Relaxed structures: Fm-3m Co(100) on Fm-3m ScS(100)

9 cells of Co(100) on 4 of ScS(100), with [01-1] along [011]; the film is strained by −0.9% and −0.9% in the plane and +1.0% along its normal. The learned potential PET-MAD placed the film on the substrate, for up to three pairs of terminations. DFT then relaxed up to 6 Å on each side of the interface, with the rest of the substrate held and the rest of the film rigid, and the same atoms of each slab alone.

The strained slab of Fm-3m Co(100) alone (Co63), relaxed in r2SCAN+rVV10:
63
Lattice="7.3609 0 0 0 7.3609 0 0 0 24" pbc="T T F"
Co 1.885 0.611 6.7
Co 4.338 0.611 6.7
Co 6.792 0.611 6.7
Co 1.885 3.065 6.7
Co 4.338 3.065 6.7
Co 6.792 3.065 6.7
Co 1.885 5.519 6.7
Co 4.338 5.519 6.7
Co 6.792 5.519 6.7
Co 0.658 1.838 8.434
Co 3.111 1.838 8.434
Co 5.565 1.838 8.434
Co 0.658 4.292 8.434
Co 3.111 4.292 8.434
Co 5.565 4.292 8.434
Co 0.658 6.745 8.434
Co 3.111 6.745 8.434
Co 5.565 6.745 8.434
Co 1.885 0.611 10.222
Co 4.338 0.611 10.222
Co 6.792 0.611 10.222
Co 1.885 3.065 10.222
Co 4.338 3.065 10.222
Co 6.792 3.065 10.222
Co 1.885 5.519 10.222
Co 4.338 5.519 10.222
Co 6.792 5.519 10.222
Co 0.658 1.838 12
Co 3.111 1.838 12
Co 5.565 1.838 12
Co 0.658 4.292 12
Co 3.111 4.292 12
Co 5.565 4.292 12
Co 0.658 6.745 12
Co 3.111 6.745 12
Co 5.565 6.745 12
Co 1.885 0.611 13.769
Co 4.338 0.611 13.769
Co 6.792 0.611 13.769
Co 1.885 3.065 13.769
Co 4.338 3.065 13.769
Co 6.792 3.065 13.769
Co 1.885 5.519 13.769
Co 4.338 5.519 13.769
Co 6.792 5.519 13.769
Co 0.658 1.838 15.538
Co 3.111 1.838 15.538
Co 5.565 1.838 15.538
Co 0.658 4.292 15.538
Co 3.111 4.292 15.538
Co 5.565 4.292 15.538
Co 0.658 6.745 15.538
Co 3.111 6.745 15.538
Co 5.565 6.745 15.538
Co 1.885 0.611 17.307
Co 4.338 0.611 17.307
Co 6.792 0.611 17.307
Co 1.885 3.065 17.307
Co 4.338 3.065 17.307
Co 6.792 3.065 17.307
Co 1.885 5.519 17.307
Co 4.338 5.519 17.307
Co 6.792 5.519 17.307
